Relaxed crystal structures

RbTbS2 (R-3m), relaxed in r2SCAN+rVV10:
{"group": "R-3m", "cell": {"a": 4.058, "c": 22.857}, "sites": [["Rb", "3a", 0, 0, 0], ["Tb", "3b", 0, 0, 0.5], ["S", "6c", 0, 0, 0.2315]]}

NaTbS2 (R-3m), relaxed in r2SCAN+rVV10:
{"group": "R-3m", "cell": {"a": 3.969, "c": 19.69}, "sites": [["Na", "3a", 0, 0, 0], ["Tb", "3b", 0, 0, 0.5], ["S", "6c", 0, 0, 0.2439]]}

RbTbZn2S4 (P-3m1), relaxed in r2SCAN+rVV10:
{"group": "P-3m1", "cell": {"a": 3.917, "c": 13.991}, "sites": [["Tb", "1a", 0, 0, 0], ["Rb", "1b", 0, 0, 0.5], ["S", "2d", "1/3", "2/3", 0.1074], ["Zn", "2d", "1/3", "2/3", 0.2728], ["S", "2d", "1/3", "2/3", 0.6706]]}

TbAlS3 (R3m), relaxed in r2SCAN+rVV10:
{"group": "R3m", "cell": {"a": 3.863, "c": 26.959}, "sites": [["Tb", "3a", 0, 0, 0], ["Al", "3a", 0, 0, 0.4778], ["S", "3a", 0, 0, 0.6157], ["S", "3a", 0, 0, 0.3964], ["S", "3a", 0, 0, 0.8398]]}

Tb2MgS4 (C2/m), relaxed in r2SCAN+rVV10:
{"group": "I2/m", "cell": {"a": 6.935, "b": 3.902, "c": 12.653, "beta": 107.71}, "sites": [["Mg", "2a", 0, 0, 0], ["Tb", "4i", 0.4948, 0, 0.2306], ["S", "4i", 0.7911, 0, 0.1344], ["S", "4i", 0.7284, 0, 0.6183]]}

Tb2BeS4 (Pm), relaxed in r2SCAN+rVV10:
{"group": "Pm", "cell": {"a": 6.986, "b": 3.857, "c": 5.927, "beta": 93.68}, "sites": [["Tb", "1a", 0.02, 0, 0.99], ["Tb", "1b", 0.4949, 0.5, 0.9188], ["Be", "1a", 0.6623, 0, 0.3606], ["S", "1a", 0.3844, 0, 0.2122], ["S", "1b", 0.8109, 0.5, 0.2377], ["S", "1a", 0.6882, 0, 0.7051], ["S", "1b", 0.1437, 0.5, 0.7363]]}

RbTbS2 (I4/mcm), relaxed in r2SCAN+rVV10:
{"group": "I4/mcm", "cell": {"a": 7.981, "c": 7.242}, "sites": [["Rb", "4a", 0, 0, 0.25], ["Tb", "4b", 0, 0.5, 0.25], ["S", "8h", 0.17, 0.67, 0]]}
